Relaxed point defects in AsP2B3 (Cmc21)

Each is one defect in a periodic cell, named by the atoms that it adds and removes. Nearby atoms may have rearranged, and its site needn't be the most stable one. Unless it was free, the lattice is the bulk crystal's, which may come from another functional.

One interstitial H atom (As12B36HP24, charge +1), loosely relaxed in r2SCAN:
73
Lattice="-9.7417 0 0 -4.8709 8.4369 0 0 0 -10.7724" pbc="T T T"
B -9.752 1.627 -8.77
B -6.561 1.908 -8.809
B -3.178 1.895 -8.809
B -8 4.719 -8.835
B -11.447 4.768 -8.812
B -12.939 7.544 -8.811
B -6.56 7.466 -8.821
B -4.852 4.593 -8.708
B -9.754 7.422 -8.707
P -1.702 0.827 -8.096
P -8.095 0.917 -8.08
As -4.877 0.952 -8.08
H -10.4 2.487 -8.116
P -6.491 3.733 -8.094
P -3.217 3.726 -8.089
P -8.127 6.544 -8.081
P -11.405 6.588 -8.094
As -4.864 6.556 -8.075
As -9.717 3.998 -8.023
B -8.062 0.911 -6.099
B -1.7 0.885 -6.106
B -6.561 3.712 -6.106
B -3.18 3.713 -6.102
B -11.444 6.535 -6.104
B -8.059 6.531 -6.092
B -4.874 1.018 -6.009
B -9.733 3.866 -5.968
B -4.872 6.639 -6.005
As -9.749 1.869 -5.399
P -6.507 1.888 -5.4
P -3.234 1.88 -5.402
P -11.388 4.713 -5.388
P -8.083 4.706 -5.381
As -4.87 4.67 -5.384
P -12.98 7.514 -5.4
As -9.75 7.489 -5.382
P -6.505 7.504 -5.392
B -6.559 1.908 -3.413
B -3.181 1.912 -3.414
B -11.432 4.725 -3.404
B -8.044 4.729 -3.4
B -12.925 7.541 -3.414
B -6.557 7.528 -3.408
B -9.752 1.801 -3.319
B -4.87 4.605 -3.315
B -9.748 7.42 -3.314
P -8.113 0.93 -2.717
P -1.648 0.925 -2.716
As -4.872 0.952 -2.697
P -6.509 3.74 -2.712
P -3.237 3.738 -2.707
As -9.741 3.77 -2.694
P -11.388 6.558 -2.71
P -8.112 6.555 -2.708
As -4.867 6.573 -2.695
B -8.063 0.906 -0.726
B -1.708 0.889 -0.729
B -6.56 3.707 -0.728
B -3.187 3.713 -0.719
B -11.44 6.531 -0.726
B -8.065 6.528 -0.725
B -4.877 1.015 -0.626
B -9.746 3.836 -0.616
B -4.872 6.636 -0.626
As -9.763 1.857 -0.029
P -6.511 1.885 -0.022
P -3.238 1.878 -0.023
P -11.381 4.708 -0.025
P -8.095 4.694 -0.038
As -4.872 4.667 -0.004
P -12.98 7.511 -0.026
As -9.75 7.485 -0.005
P -6.511 7.495 -0.029

One interstitial H atom (As12B36HP24, charge -1), loosely relaxed in r2SCAN:
73
Lattice="-9.7417 0 0 -4.8709 8.4369 0 0 0 -10.7724" pbc="T T T"
As -9.75 1.845 -10.757
P -11.356 4.711 -10.762
P -8.121 4.719 -10.763
P -6.513 7.493 -10.771
As -4.874 4.669 -10.749
As -9.73 7.502 -10.734
B -6.553 1.887 -8.788
B -3.183 1.891 -8.791
B -11.424 4.703 -8.777
B -8.048 4.71 -8.779
B -12.913 7.521 -8.783
B -6.558 7.513 -8.782
B -9.744 1.775 -8.685
B -4.871 4.595 -8.68
B -9.74 7.363 -8.678
P -8.105 0.909 -8.08
As -4.867 0.915 -8.076
P -1.644 0.909 -8.082
As -9.737 3.747 -8.057
P -6.509 3.722 -8.079
P -3.237 3.72 -8.079
P -11.379 6.53 -8.071
P -8.106 6.527 -8.068
As -4.865 6.563 -8.058
B -8.057 0.885 -6.093
B -1.691 0.878 -6.095
B -6.564 3.694 -6.092
B -3.186 3.7 -6.091
B -11.436 6.498 -6.088
B -8.05 6.507 -6.085
B -4.868 1.001 -6
B -9.739 3.812 -5.986
B -4.866 6.625 -5.984
As -9.744 1.84 -5.366
P -6.508 1.87 -5.394
P -3.226 1.868 -5.395
P -11.377 4.676 -5.377
P -8.098 4.678 -5.377
As -4.874 4.654 -5.356
P -12.967 7.489 -5.38
As -9.743 7.457 -5.373
P -6.504 7.49 -5.377
B -6.555 1.883 -3.416
B -3.177 1.89 -3.414
B -11.43 4.691 -3.39
B -8.04 4.703 -3.391
B -12.912 7.518 -3.388
B -6.557 7.51 -3.387
B -9.744 1.773 -3.293
B -4.871 4.591 -3.279
B -9.737 7.367 -3.307
P -8.104 0.909 -2.691
As -4.868 0.898 -2.74
P -1.645 0.906 -2.693
As -9.734 3.747 -2.669
P -6.505 3.713 -2.67
P -3.236 3.715 -2.673
P -11.376 6.527 -2.679
P -8.108 6.523 -2.678
As -4.864 6.563 -2.666
H -4.899 2.639 -1.446
B -4.876 1.534 -0.845
B -8.057 0.895 -0.7
B -1.7 0.881 -0.703
B -6.61 3.743 -0.683
B -3.132 3.749 -0.678
B -11.406 6.519 -0.686
B -8.074 6.517 -0.685
B -9.74 3.824 -0.595
B -4.864 6.638 -0.592
P -6.548 1.927 0
P -3.195 1.913 -0.002
P -12.955 7.497 0

One interstitial H atom (As24B72HP48, atomic moments summing to 0.6 μB), relaxed in r2SCAN:
145
Lattice="9.7417 5.6246 -5.3862 9.7417 -5.6246 5.3862 0 -11.2492 -5.3862" pbc="T T T"
B 8.045 -6.533 -8.79
B 11.439 -6.533 -8.789
B 9.743 -3.878 -8.713
P 6.507 -7.511 -8.077
As 9.742 -7.483 -8.065
P 12.977 -7.511 -8.078
P 8.098 -4.71 -8.088
P 11.387 -4.71 -8.088
As 9.743 -1.913 -8.142
H 9.732 -0.406 -6.716
B 1.693 -10.352 -6.101
B 17.789 -10.352 -6.102
B 8.049 -10.344 -6.092
B 11.433 -10.345 -6.092
B 3.18 -7.537 -6.099
B 6.56 -7.534 -6.092
B 12.922 -7.534 -6.093
B 16.302 -7.538 -6.099
B 8.05 -4.719 -6.101
B 11.434 -4.72 -6.101
B 6.548 -1.915 -6.094
B 12.935 -1.914 -6.094
B 9.741 -1.54 -6.103
B 8.014 0.926 -6.077
B 11.468 0.924 -6.077
B 4.871 -10.231 -5.996
B 14.61 -10.23 -5.996
B 9.741 -7.417 -5.996
B 4.868 -4.609 -5.995
B 14.613 -4.609 -5.995
B 9.741 3.827 -5.996
P 3.231 -9.363 -5.391
P 6.509 -9.36 -5.387
As 9.741 -9.387 -5.373
P 12.974 -9.36 -5.387
P 16.251 -9.364 -5.392
As 4.869 -6.577 -5.374
As 14.613 -6.577 -5.374
P 8.104 -6.547 -5.389
P 11.379 -6.547 -5.39
As 9.743 -3.769 -5.385
P 6.507 -3.74 -5.39
P 12.976 -3.739 -5.389
P 8.048 -0.897 -5.366
P 11.433 -0.898 -5.368
As 9.741 1.859 -5.365
B 8.051 -12.148 -3.404
B 11.432 -12.148 -3.403
B 3.181 -9.34 -3.404
B 6.561 -9.337 -3.401
B 12.922 -9.337 -3.401
B 16.303 -9.341 -3.404
B 1.693 -6.535 -3.413
B 8.051 -6.523 -3.404
B 11.432 -6.523 -3.404
B 17.791 -6.536 -3.414
B 3.18 -3.718 -3.4
B 6.561 -3.713 -3.403
B 12.921 -3.712 -3.402
B 16.303 -3.718 -3.4
B 8.04 -0.898 -3.391
B 11.442 -0.898 -3.391
B 6.553 1.915 -3.396
B 12.93 1.915 -3.397
B 4.871 -12.263 -3.304
B 14.612 -12.264 -3.304
B 9.742 -9.45 -3.304
B 4.872 -6.641 -3.303
B 14.612 -6.641 -3.303
B 9.741 -3.825 -3.315
B 4.868 -1.017 -3.303
B 14.616 -1.017 -3.302
B 9.742 1.799 -3.298
P 6.51 -13.133 -2.698
As 9.742 -13.108 -2.685
P 12.973 -13.133 -2.699
As 4.871 -10.297 -2.679
P 8.103 -10.32 -2.696
P 11.38 -10.32 -2.696
As 14.613 -10.297 -2.679
P 3.233 -7.513 -2.696
P 6.512 -7.509 -2.696
As 9.742 -7.481 -2.682
P 12.972 -7.509 -2.696
P 16.25 -7.513 -2.696
P 1.638 -4.705 -2.686
As 4.873 -4.672 -2.68
P 8.104 -4.696 -2.7
P 11.379 -4.696 -2.7
As 14.611 -4.672 -2.68
P 17.846 -4.706 -2.687
P 3.23 -1.887 -2.695
P 6.506 -1.887 -2.691
As 9.741 -1.854 -2.689
P 12.977 -1.886 -2.691
P 16.254 -1.887 -2.696
P 8.1 0.932 -2.692
P 11.384 0.932 -2.691
As 4.867 0.952 -2.679
As 14.616 0.952 -2.68
B 8.05 -10.345 -0.71
B 11.432 -10.346 -0.709
B 6.565 -7.535 -0.709
B 12.917 -7.534 -0.709
B 8.053 -4.721 -0.711
B 11.43 -4.721 -0.711
B 3.187 -1.9 -0.709
B 6.56 -1.911 -0.707
B 12.922 -1.91 -0.707
B 16.294 -1.9 -0.709
B 9.741 -13.046 -0.614
B 9.741 -7.421 -0.611
B 4.877 -4.604 -0.609
B 14.604 -4.605 -0.61
B 9.741 -1.792 -0.617
As 9.741 -15.024 -0.005
P 8.098 -12.174 -0.011
P 11.385 -12.174 -0.011
P 6.511 -9.362 -0.002
As 9.741 -9.39 0.016
P 12.972 -9.362 -0.001
As 4.878 -6.575 0.015
P 8.104 -6.55 -0.005
P 11.379 -6.55 -0.005
As 14.604 -6.575 0.014
As 9.741 -3.761 0.008
P 3.252 -3.716 0.004
P 6.515 -3.738 -0.003
P 12.969 -3.737 -0.002
P 16.229 -3.715 0.005
P 1.641 -0.928 -0.004
As 4.873 -0.946 0.013
P 8.102 -0.924 -0.005
P 11.38 -0.925 -0.005
As 14.609 -0.946 0.012
P 17.842 -0.928 -0.004
B 8.051 -6.525 1.982
B 11.433 -6.526 1.982
B 6.563 -3.712 1.983
B 12.92 -3.712 1.984
B 9.742 -9.453 2.092
B 9.742 -3.828 2.079
As 9.742 -7.483 2.705
P 8.102 -4.699 2.686
P 11.381 -4.699 2.687
